Relaxed structures: amorphous Zn0.6B0.4O1.2 on GaN

The learned potential PET-MAD made the insulator by melting and quenching. DFT then relaxed each cell, the stacks only partly.

A periodic stack with two interfaces, and hydrogen caps where the channel is cut (B26Ga120H18N120O87Zn39), relaxed in r2SCAN:
410
Lattice="9.5674 5.5237 0 -9.5674 5.5237 0 0 0 47.8198" pbc="T T T"
Ga -0.039 0.033 0.013
Ga 6.331 5.462 0.025
Ga -1.571 8.283 0.038
Ga -1.612 2.814 0.067
Ga -0.027 5.609 0.057
Ga 1.608 8.318 0.106
Ga 4.727 8.314 0.064
N -0.013 1.881 0.625
N 3.17 1.871 0.599
N -4.828 4.645 0.642
N 4.699 4.626 0.625
N -7.995 4.664 0.625
N 1.582 4.687 0.626
N -3.208 7.361 0.55
N 6.358 7.351 0.586
N -1.586 4.644 0.685
N 7.958 4.606 0.656
N 0.011 7.414 0.73
N 3.176 7.404 0.763
Ga 0.003 1.846 2.587
Ga 3.188 1.841 2.562
Ga -7.97 4.616 2.583
Ga -4.796 4.613 2.585
Ga -1.592 4.613 2.619
Ga 1.597 4.618 2.581
Ga 4.764 4.605 2.583
Ga -3.195 7.362 2.558
Ga 0.005 7.371 2.637
Ga 3.186 7.363 2.65
Ga 6.373 7.36 2.58
Ga -1.591 10.127 2.602
N 0 0 3.237
N -4.784 2.762 3.237
N -1.595 2.762 3.237
N 1.595 2.762 3.237
N 4.784 2.762 3.237
N -6.378 5.524 3.237
N -3.189 5.524 3.237
N 0 5.524 3.237
N 3.189 5.524 3.237
N 6.378 5.524 3.237
N -1.595 8.286 3.237
N 1.595 8.286 3.237
Ga 0 0 5.194
Ga -4.784 2.762 5.194
Ga -1.595 2.762 5.194
Ga 1.595 2.762 5.194
Ga 4.784 2.762 5.194
Ga -6.378 5.524 5.194
Ga -3.189 5.524 5.194
Ga 0 5.524 5.194
Ga 3.189 5.524 5.194
Ga 6.378 5.524 5.194
Ga -1.595 8.286 5.194
Ga 1.595 8.286 5.194
N -3.189 1.841 5.835
N 0 1.841 5.835
N 3.189 1.841 5.835
N -7.973 4.603 5.835
N -4.784 4.603 5.835
N -1.595 4.603 5.835
N 1.595 4.603 5.835
N 4.784 4.603 5.835
N 7.973 4.603 5.835
N -3.189 7.365 5.835
N 0 7.365 5.835
N 3.189 7.365 5.835
Ga -3.189 1.841 7.792
Ga 0 1.841 7.792
Ga 3.189 1.841 7.792
Ga -7.973 4.603 7.792
Ga -4.784 4.603 7.792
Ga -1.595 4.603 7.792
Ga 1.595 4.603 7.792
Ga 4.784 4.603 7.792
Ga 7.973 4.603 7.792
Ga -3.189 7.365 7.792
Ga 0 7.365 7.792
Ga 3.189 7.365 7.792
N 0 0 8.432
N -4.784 2.762 8.432
N -1.595 2.762 8.432
N 1.595 2.762 8.432
N 4.784 2.762 8.432
N -6.378 5.524 8.432
N -3.189 5.524 8.432
N 0 5.524 8.432
N 3.189 5.524 8.432
N 6.378 5.524 8.432
N -1.595 8.286 8.432
N 1.595 8.286 8.432
Ga 0 0 10.389
Ga -4.784 2.762 10.389
Ga -1.595 2.762 10.389
Ga 1.595 2.762 10.389
Ga 4.784 2.762 10.389
Ga -6.378 5.524 10.389
Ga -3.189 5.524 10.389
Ga 0 5.524 10.389
Ga 3.189 5.524 10.389
Ga 6.378 5.524 10.389
Ga -1.595 8.286 10.389
Ga 1.595 8.286 10.389
N -3.189 1.841 11.029
N 0 1.841 11.029
N 3.189 1.841 11.029
N -7.973 4.603 11.029
N -4.784 4.603 11.029
N -1.595 4.603 11.029
N 1.595 4.603 11.029
N 4.784 4.603 11.029
N 7.973 4.603 11.029
N -3.189 7.365 11.029
N 0 7.365 11.029
N 3.189 7.365 11.029
H -3.189 1.841 12.049
H 0 1.841 12.049
H 3.189 1.841 12.049
H -7.973 4.603 12.049
H -1.595 4.603 12.049
H 4.784 4.603 12.049
H -3.189 7.365 12.049
H 0 7.365 12.049
H 3.189 7.365 12.049
H -3.189 1.841 16.009
H 0 1.841 16.009
H 3.189 1.841 16.009
H -7.973 4.603 16.009
H -1.595 4.603 16.009
H 4.784 4.603 16.009
H -3.189 7.365 16.009
H 0 7.365 16.009
H 3.189 7.365 16.009
N -3.189 1.841 17.029
N 0 1.841 17.029
N 3.189 1.841 17.029
N -7.973 4.603 17.029
N -4.784 4.603 17.029
N -1.595 4.603 17.029
N 1.595 4.603 17.029
N 4.784 4.603 17.029
N 7.973 4.603 17.029
N -3.189 7.365 17.029
N 0 7.365 17.029
N 3.189 7.365 17.029
Ga 0 0 17.669
Ga -4.784 2.762 17.669
Ga -1.595 2.762 17.669
Ga 1.595 2.762 17.669
Ga 4.784 2.762 17.669
Ga -6.378 5.524 17.669
Ga -3.189 5.524 17.669
Ga 0 5.524 17.669
Ga 3.189 5.524 17.669
Ga 6.378 5.524 17.669
Ga -1.595 8.286 17.669
Ga 1.595 8.286 17.669
N 0 0 19.626
N -4.784 2.762 19.626
N -1.595 2.762 19.626
N 1.595 2.762 19.626
N 4.784 2.762 19.626
N -6.378 5.524 19.626
N -3.189 5.524 19.626
N 0 5.524 19.626
N 3.189 5.524 19.626
N 6.378 5.524 19.626
N -1.595 8.286 19.626
N 1.595 8.286 19.626
Ga -3.189 1.841 20.266
Ga 0 1.841 20.266
Ga 3.189 1.841 20.266
Ga -7.973 4.603 20.266
Ga -4.784 4.603 20.266
Ga -1.595 4.603 20.266
Ga 1.595 4.603 20.266
Ga 4.784 4.603 20.266
Ga 7.973 4.603 20.266
Ga -3.189 7.365 20.266
Ga 0 7.365 20.266
Ga 3.189 7.365 20.266
N -3.189 1.841 22.223
N 0 1.841 22.223
N 3.189 1.841 22.223
N -7.973 4.603 22.223
N -4.784 4.603 22.223
N -1.595 4.603 22.223
N 1.595 4.603 22.223
N 4.784 4.603 22.223
N 7.973 4.603 22.223
N -3.189 7.365 22.223
N 0 7.365 22.223
N 3.189 7.365 22.223
Ga 0 0 22.863
Ga -4.784 2.762 22.863
Ga -1.595 2.762 22.863
Ga 1.595 2.762 22.863
Ga 4.784 2.762 22.863
Ga -6.378 5.524 22.863
Ga -3.189 5.524 22.863
Ga 0 5.524 22.863
Ga 3.189 5.524 22.863
Ga 6.378 5.524 22.863
Ga -1.595 8.286 22.863
Ga 1.595 8.286 22.863
N 0 0 24.82
N -4.784 2.762 24.82
N -1.595 2.762 24.82
N 1.595 2.762 24.82
N 4.784 2.762 24.82
N -6.378 5.524 24.82
N -3.189 5.524 24.82
N 0 5.524 24.82
N 3.189 5.524 24.82
N 6.378 5.524 24.82
N -1.595 8.286 24.82
N 1.595 8.286 24.82
Ga -4.787 4.596 25.414
Ga -6.375 7.355 25.425
Ga -3.176 1.836 25.477
Ga -0.002 1.838 25.457
Ga -1.589 4.601 25.475
Ga 1.609 4.612 25.502
Ga 4.793 4.61 25.466
Ga -3.186 7.373 25.49
Ga -0.008 7.368 25.475
Ga 3.184 7.361 25.451
Ga -1.596 10.114 25.472
Ga 1.596 10.114 25.508
N -4.782 4.55 27.312
N -6.367 7.302 27.332
N -3.13 1.817 27.428
N 0.025 1.815 27.397
N -1.578 4.604 27.438
N 4.847 4.6 27.402
N -0.034 7.343 27.404
N 3.187 7.343 27.365
N -1.573 10.063 27.405
N 1.662 4.604 27.516
N -3.205 7.36 27.485
N 1.603 10.068 27.525
Ga 1.637 2.705 27.972
Ga 4.729 2.758 27.997
Ga -6.327 5.475 28.032
Ga -3.234 5.479 27.962
Ga 4.796 8.257 27.958
Ga -0.015 11.017 28.03
Ga -1.549 2.751 28.095
Ga 0.018 5.526 28.074
Ga 6.443 5.5 28.086
Ga 3.311 5.56 28.11
Ga 1.586 8.175 28.1
Ga -1.59 8.253 28.153
O 1.817 2.351 29.805
O 4.174 2.996 29.75
O -3.49 5.236 29.785
O -5.931 5.524 29.814
O 1.554 7.533 29.825
O 4.732 8.132 29.753
O -1.201 2.936 29.892
O 6.756 5.399 29.922
O 9.211 5.648 29.868
O 3.955 5.805 29.883
O -0.02 5.665 29.958
O -1.387 8.338 30.001
B 2.999 2.692 30.445
B -4.742 5.445 30.419
B 4.444 7.014 30.442
B 7.986 5.335 30.522
B 0.987 6.498 30.512
Zn -1.693 4.553 30.688
Zn 0.165 1.857 30.783
B -1.754 7.877 31.224
Zn 4.562 4.372 31.255
O -3.039 7.425 31.45
O 3.062 3.005 31.744
O 1.493 6.232 31.749
O -4.64 5.725 31.784
O 4.602 7.021 31.802
O 8.106 5.124 31.86
B -3.33 6.183 31.944
Zn 0.183 9.653 32.179
O -2.362 5.296 32.333
O -0.835 7.877 32.271
O 2.033 9.477 32.302
Zn 2.794 7.676 32.383
O 0.433 2.052 32.693
Zn 6.323 6.352 32.696
O -1.979 2.346 32.84
O 5.289 4.639 32.969
B -0.69 2.701 33.163
Zn 0.888 5.222 33.245
Zn 2.29 2.592 33.46
Zn -6.795 5.06 33.587
Zn -2.771 3.978 33.719
B -1.015 7.592 33.776
O -0.565 3.9 33.855
O -2.356 7.527 34.143
Zn 6.308 3.706 34.241
O 2.293 4.352 34.255
O -0.12 6.582 34.298
O 3.111 7.158 34.25
O -0.263 8.965 34.342
Zn 4.031 5.416 34.42
O -6.325 6.692 34.438
O 5.851 6.548 34.739
O 7.724 5.146 34.765
B -0.564 10.177 34.915
Zn 1.391 7.742 35.029
O -3.816 3.96 35.225
B 7.084 6.34 35.249
Zn 4.256 8.277 35.339
O 2.447 9.58 35.274
O -9.189 5.42 35.516
Zn -0.517 4.908 35.659
B -6.132 6.474 35.848
Zn -3.223 6.925 35.789
O -1.821 1.657 36.063
B -7.909 4.887 36.157
O -3.479 8.916 36.175
Zn 2.226 4.127 36.267
O 4.028 4.547 36.364
O -4.959 6.614 36.452
O 0.527 3.584 36.599
O -1.87 5.844 36.647
O -7.249 6.097 36.595
Zn 0.054 1.702 36.74
Zn -3.049 3.003 36.79
B 5.024 3.761 36.927
O 1.604 7.202 36.872
O 4.848 7.562 37.216
O 1.19 9.543 37.27
B 1.896 8.339 37.49
B -2.18 5.368 37.894
O -2.102 4.004 38.142
B 3.972 7.441 38.226
O 4.942 3.416 38.279
O 2.97 8.448 38.374
O -0.101 0.914 38.486
Zn 0.275 10.2 38.887
O -2.515 6.149 38.965
Zn -4.054 7.276 39.028
O 3.86 6.499 39.214
Zn 4.297 4.675 39.623
O 0.691 8.536 39.821
Zn 0.566 1.804 39.929
Zn -1.767 4.275 40.035
Zn 2.262 7.314 40.155
O 2.464 3.704 40.269
O 0.082 3.589 40.398
B 1.25 4.358 40.387
O 1.116 5.705 40.568
O -4.919 6.724 40.638
B -0.161 8.766 40.849
O -0.928 9.892 40.819
Zn 3.071 2.031 41.211
O -7.985 6.168 41.21
O 5.218 4.415 41.265
O -2.91 4.078 41.506
Zn -4.241 5.366 41.724
O 2.964 8.324 41.82
Zn 6.948 4.638 41.987
O -0.097 7.93 41.961
Zn -7.12 4.656 42.195
Zn -0.061 0.394 42.36
Zn 0.781 6.081 42.473
Zn -2.511 2.589 42.595
O 7.68 6.387 42.64
Zn 3.961 4.6 42.673
O 2.787 6.163 42.813
B 3.023 7.498 42.92
O 2.802 2.872 43.145
O -5.565 5.465 43.271
B -0.282 8.594 43.252
B 1.415 3.071 43.352
O -1.572 9.136 43.444
O 0.764 9.758 43.398
O 0.629 1.968 43.525
O 0.891 4.343 43.488
O 5.215 4.404 44.086
O 0.058 7.405 44.142
O -3.151 3.477 44.218
O 3.214 8.052 44.168
Zn -6.018 7.078 44.529
Zn -5.011 4.161 44.648
Zn -1.605 10.063 45.063
Zn 1.555 4.954 45.227
Zn 1.498 10.072 45.171
Zn -0.066 2.007 45.29
B 5.333 4.011 45.321
B -2.622 3.79 45.415
B -0.361 7.205 45.43
B 3.101 7.624 45.596
O -6.525 5.634 45.845
O -0.152 0.09 45.949
O 4.65 2.903 45.878
O -1.632 2.993 46.016
O 1.432 3.112 46.008
O -0.036 5.985 46.025
O 2.966 6.152 45.952
O 6.32 4.669 46.138
O -3.202 4.87 46.06
O -1.121 8.171 46.055
O 4.331 8.224 46.112
O 1.883 8.347 46.101
Ga -6.408 5.566 47.716
Ga 1.591 2.843 47.801
Ga 4.746 2.787 47.76
Ga -3.2 5.475 47.809
Ga 3.154 5.652 47.798

A periodic stack with two interfaces, and hydrogen caps where the channel is cut (B26Ga120H18N120O87Zn39), relaxed in r2SCAN:
410
Lattice="9.5674 5.5237 0 -9.5674 5.5237 0 0 0 48.0649" pbc="T T T"
Ga 1.611 2.717 0.004
Ga -3.13 5.462 0
Ga -1.618 8.257 0.017
Ga -1.572 2.784 0.132
Ga -9.543 5.535 0.057
Ga 0.038 5.547 0.05
Ga 6.465 5.534 0.121
Ga 1.574 8.243 0.056
N 4.822 4.555 0.527
N -4.763 4.553 0.557
N 1.643 4.595 0.605
N -6.374 7.306 0.619
N -3.2 7.308 0.624
N 3.205 7.335 0.593
N 1.612 10.089 0.627
N -3.143 1.84 0.745
N 0.013 1.839 0.688
N -1.527 4.625 0.714
N -0.018 7.363 0.687
N -1.552 10.094 0.681
Ga -4.785 4.599 2.549
Ga 4.782 4.587 2.547
Ga -3.185 1.846 2.647
Ga 0.004 1.843 2.617
Ga -7.965 4.602 2.582
Ga -1.587 4.613 2.63
Ga 1.602 4.601 2.574
Ga -6.374 7.354 2.563
Ga -3.196 7.358 2.571
Ga -0.008 7.367 2.616
Ga 3.193 7.358 2.574
Ga -1.584 10.12 2.616
N 0 0 3.237
N -4.784 2.762 3.237
N -1.595 2.762 3.237
N 1.595 2.762 3.237
N 4.784 2.762 3.237
N -6.378 5.524 3.237
N -3.189 5.524 3.237
N 0 5.524 3.237
N 3.189 5.524 3.237
N 6.378 5.524 3.237
N -1.595 8.286 3.237
N 1.595 8.286 3.237
Ga 0 0 5.194
Ga -4.784 2.762 5.194
Ga -1.595 2.762 5.194
Ga 1.595 2.762 5.194
Ga 4.784 2.762 5.194
Ga -6.378 5.524 5.194
Ga -3.189 5.524 5.194
Ga 0 5.524 5.194
Ga 3.189 5.524 5.194
Ga 6.378 5.524 5.194
Ga -1.595 8.286 5.194
Ga 1.595 8.286 5.194
N -3.189 1.841 5.835
N 0 1.841 5.835
N 3.189 1.841 5.835
N -7.973 4.603 5.835
N -4.784 4.603 5.835
N -1.595 4.603 5.835
N 1.595 4.603 5.835
N 4.784 4.603 5.835
N 7.973 4.603 5.835
N -3.189 7.365 5.835
N 0 7.365 5.835
N 3.189 7.365 5.835
Ga -3.189 1.841 7.792
Ga 0 1.841 7.792
Ga 3.189 1.841 7.792
Ga -7.973 4.603 7.792
Ga -4.784 4.603 7.792
Ga -1.595 4.603 7.792
Ga 1.595 4.603 7.792
Ga 4.784 4.603 7.792
Ga 7.973 4.603 7.792
Ga -3.189 7.365 7.792
Ga 0 7.365 7.792
Ga 3.189 7.365 7.792
N 0 0 8.432
N -4.784 2.762 8.432
N -1.595 2.762 8.432
N 1.595 2.762 8.432
N 4.784 2.762 8.432
N -6.378 5.524 8.432
N -3.189 5.524 8.432
N 0 5.524 8.432
N 3.189 5.524 8.432
N 6.378 5.524 8.432
N -1.595 8.286 8.432
N 1.595 8.286 8.432
Ga 0 0 10.389
Ga -4.784 2.762 10.389
Ga -1.595 2.762 10.389
Ga 1.595 2.762 10.389
Ga 4.784 2.762 10.389
Ga -6.378 5.524 10.389
Ga -3.189 5.524 10.389
Ga 0 5.524 10.389
Ga 3.189 5.524 10.389
Ga 6.378 5.524 10.389
Ga -1.595 8.286 10.389
Ga 1.595 8.286 10.389
N -3.189 1.841 11.029
N 0 1.841 11.029
N 3.189 1.841 11.029
N -7.973 4.603 11.029
N -4.784 4.603 11.029
N -1.595 4.603 11.029
N 1.595 4.603 11.029
N 4.784 4.603 11.029
N 7.973 4.603 11.029
N -3.189 7.365 11.029
N 0 7.365 11.029
N 3.189 7.365 11.029
H -3.189 1.841 12.049
H 0 1.841 12.049
H 3.189 1.841 12.049
H -7.973 4.603 12.049
H -1.595 4.603 12.049
H 4.784 4.603 12.049
H -3.189 7.365 12.049
H 0 7.365 12.049
H 3.189 7.365 12.049
H -3.189 1.841 16.009
H 0 1.841 16.009
H 3.189 1.841 16.009
H -7.973 4.603 16.009
H -1.595 4.603 16.009
H 4.784 4.603 16.009
H -3.189 7.365 16.009
H 0 7.365 16.009
H 3.189 7.365 16.009
N -3.189 1.841 17.029
N 0 1.841 17.029
N 3.189 1.841 17.029
N -7.973 4.603 17.029
N -4.784 4.603 17.029
N -1.595 4.603 17.029
N 1.595 4.603 17.029
N 4.784 4.603 17.029
N 7.973 4.603 17.029
N -3.189 7.365 17.029
N 0 7.365 17.029
N 3.189 7.365 17.029
Ga 0 0 17.669
Ga -4.784 2.762 17.669
Ga -1.595 2.762 17.669
Ga 1.595 2.762 17.669
Ga 4.784 2.762 17.669
Ga -6.378 5.524 17.669
Ga -3.189 5.524 17.669
Ga 0 5.524 17.669
Ga 3.189 5.524 17.669
Ga 6.378 5.524 17.669
Ga -1.595 8.286 17.669
Ga 1.595 8.286 17.669
N 0 0 19.626
N -4.784 2.762 19.626
N -1.595 2.762 19.626
N 1.595 2.762 19.626
N 4.784 2.762 19.626
N -6.378 5.524 19.626
N -3.189 5.524 19.626
N 0 5.524 19.626
N 3.189 5.524 19.626
N 6.378 5.524 19.626
N -1.595 8.286 19.626
N 1.595 8.286 19.626
Ga -3.189 1.841 20.266
Ga 0 1.841 20.266
Ga 3.189 1.841 20.266
Ga -7.973 4.603 20.266
Ga -4.784 4.603 20.266
Ga -1.595 4.603 20.266
Ga 1.595 4.603 20.266
Ga 4.784 4.603 20.266
Ga 7.973 4.603 20.266
Ga -3.189 7.365 20.266
Ga 0 7.365 20.266
Ga 3.189 7.365 20.266
N -3.189 1.841 22.223
N 0 1.841 22.223
N 3.189 1.841 22.223
N -7.973 4.603 22.223
N -4.784 4.603 22.223
N -1.595 4.603 22.223
N 1.595 4.603 22.223
N 4.784 4.603 22.223
N 7.973 4.603 22.223
N -3.189 7.365 22.223
N 0 7.365 22.223
N 3.189 7.365 22.223
Ga 0 0 22.863
Ga -4.784 2.762 22.863
Ga -1.595 2.762 22.863
Ga 1.595 2.762 22.863
Ga 4.784 2.762 22.863
Ga -6.378 5.524 22.863
Ga -3.189 5.524 22.863
Ga 0 5.524 22.863
Ga 3.189 5.524 22.863
Ga 6.378 5.524 22.863
Ga -1.595 8.286 22.863
Ga 1.595 8.286 22.863
N 0 0 24.82
N -4.784 2.762 24.82
N -1.595 2.762 24.82
N 1.595 2.762 24.82
N 4.784 2.762 24.82
N -6.378 5.524 24.82
N -3.189 5.524 24.82
N 0 5.524 24.82
N 3.189 5.524 24.82
N 6.378 5.524 24.82
N -1.595 8.286 24.82
N 1.595 8.286 24.82
Ga -7.968 4.611 25.449
Ga -1.591 4.589 25.43
Ga -0.004 1.846 25.478
Ga 3.192 1.851 25.494
Ga -4.781 4.608 25.46
Ga 1.586 4.598 25.465
Ga 4.79 4.598 25.472
Ga 7.95 4.623 25.486
Ga -3.187 7.381 25.465
Ga -0.003 7.368 25.453
Ga 3.184 7.377 25.481
Ga 6.37 7.361 25.48
N -0.023 1.857 27.431
N -7.959 4.649 27.375
N -1.587 4.558 27.351
N 1.547 4.601 27.429
N 4.742 4.591 27.411
N -4.748 4.66 27.407
N 7.868 4.703 27.439
N -3.171 7.421 27.416
N -0.029 7.377 27.39
N 6.306 7.383 27.419
N 3.187 1.886 27.471
N 3.147 7.405 27.461
Ga -3.104 5.567 27.93
Ga -0.052 5.531 27.989
Ga 3.15 5.527 27.975
Ga 9.542 5.53 28.004
Ga -6.356 5.557 28.048
Ga 1.525 8.337 28.039
Ga -1.655 2.739 28.078
Ga -4.808 2.817 28.08
Ga 1.56 2.76 28.102
Ga 4.802 2.781 28.134
Ga -1.594 8.377 28.053
Ga 6.216 5.593 28.177
O 3.058 5.338 29.815
O -2.643 5.667 29.757
O -1.127 8.721 29.781
O 0.106 10.892 29.838
O -1.789 2.457 29.884
O -4.857 3.11 29.911
O -0.227 5.447 29.868
O -6.074 5.583 29.902
O 5.445 5.909 29.941
O -4.401 8.273 29.933
O 1.306 8.718 29.851
O 1.419 2.698 29.988
B 0.051 9.47 30.323
B -1.442 5.796 30.473
Zn -0.236 1.65 30.65
Zn -4.332 5.06 30.616
B 4.213 5.663 30.579
Zn 2.954 9.16 30.659
Zn 1.443 4.594 30.761
Zn -3.377 2.279 30.993
Zn -6.892 6.994 31.008
B 5.022 2.941 31.277
Zn -1.668 8.289 31.643
O -1.473 6.325 31.723
O -0.094 9.409 31.744
O 3.767 2.84 31.864
O 3.966 5.75 31.886
O -3.561 4.332 32.141
O -3.472 8.684 32.111
O -7.42 5.807 32.416
O -0.286 1.679 32.551
O 0.964 4.513 32.623
O 3.193 9.152 32.562
O 6.094 7.371 32.911
Zn 0.128 10.826 33.006
B -7.196 4.651 33.072
Zn -2.553 5.545 33.167
Zn -4.593 3.402 33.524
Zn 4.847 6.083 33.545
Zn 3.416 3.698 33.56
B 1.353 5.478 33.56
O 0.807 6.747 33.618
Zn 0.742 2.82 33.698
Zn -1.835 1.738 33.767
Zn 2.176 7.975 34.127
Zn -3.55 8.563 34.123
O -3.849 6.652 34.227
O 1.61 9.845 34.167
O 2.299 5.088 34.441
O 8.266 5.495 34.407
O 2.375 2.304 34.55
O -1.629 8.667 34.599
O 4.895 4.495 34.655
O -1.363 5.263 34.726
O 3.84 7.417 34.868
O -4.856 4.636 35.008
B -4.767 5.994 35.005
Zn -0.575 7.06 34.968
O -0.869 2.916 35.055
B -1.351 9.907 35.151
B -1.183 4.195 35.528
B 2.877 1.946 35.759
O -5.571 6.71 35.877
Zn 3.67 5.58 35.953
Zn -5.585 3.283 36.366
O -1.183 9.949 36.527
O -3.621 2.672 36.651
O -0.113 7.383 36.81
O 2.27 2.326 36.945
O -1.284 4.229 36.911
Zn -1.173 2.182 37.055
O 2.602 4.699 37.332
O 2.088 8.234 37.416
O 0.041 0.746 37.534
B 5.78 7.099 37.477
B 1.991 3.544 37.588
O 4.6 6.437 37.592
B 1.033 7.371 37.61
B -0.618 10.615 37.629
Zn -3.261 4.292 37.768
Zn -1.5 8.28 37.788
O -5.164 4.471 38.031
O 6.946 6.774 38.15
O -3.251 7.896 38.057
O 0.98 3.358 38.54
Zn -0.234 4.984 38.515
O 0.993 6.459 38.641
Zn 1.428 1.396 38.818
O -0.864 9.934 38.792
Zn 3.03 6.17 38.887
B -4.148 8.439 38.883
Zn 2.762 9.327 38.998
O 4.176 2.451 39.093
Zn -5.248 6.088 39.122
O -2.138 4.922 39.221
Zn 7.109 5.414 39.488
O 5.716 4.061 39.749
O -7.152 5.613 39.784
O 2.889 7.807 40.15
O 3.567 5.034 40.34
B -2.777 5.134 40.443
B 4.545 4.125 40.615
O -3.889 5.899 40.616
O -1.514 1.13 40.838
Zn -1.062 2.975 41.338
B 2.396 7.902 41.415
O -2.209 4.459 41.514
O 0.823 3.197 41.57
O 4.421 3.442 41.76
Zn 2.422 4.504 41.782
Zn -7.145 5.33 41.811
B 8.548 5.829 41.76
O 1.766 6.727 42.012
O 0.294 10.832 41.95
Zn -4.656 7.179 42.22
O 2.42 8.981 42.202
O 7.883 5.128 42.773
B 0.854 3.019 42.959
O -6.26 6.445 43.093
B -0.363 10.244 43.057
Zn -2.512 5.355 43.183
B 1.863 6.766 43.391
O 0.046 2.111 43.542
O -3.218 6.996 43.495
O 1.704 3.942 43.562
O 3.111 6.46 43.863
O 0.804 6.927 44.23
O 0.03 9.655 44.157
O -1.897 4.067 44.331
O 5.108 5.844 44.815
B 3.756 5.956 44.938
Zn -6.035 6.754 44.938
Zn -3.097 7.237 45.349
Zn -0.12 1.93 45.423
Zn 1.528 4.377 45.398
Zn 1.48 9.978 45.39
Zn -1.468 10.057 45.525
B -2.073 4.157 45.639
B 0.79 6.989 45.614
B 5.724 6.519 45.829
O -6.566 5.275 46.122
O 3.082 5.486 46.063
O -4.824 7.693 46.148
O 1.518 2.687 46.246
O 1.295 8.103 46.248
O 0.005 0.115 46.277
O -2.746 5.234 46.252
O 0.345 5.844 46.256
O 5.124 7.632 46.322
O -1.79 8.335 46.257
O -1.493 3.099 46.377
O 6.832 5.878 46.363
Ga -6.375 5.477 47.944
Ga -4.793 8.174 47.922
Ga 3.231 5.502 47.985
Ga 4.851 8.214 48.05
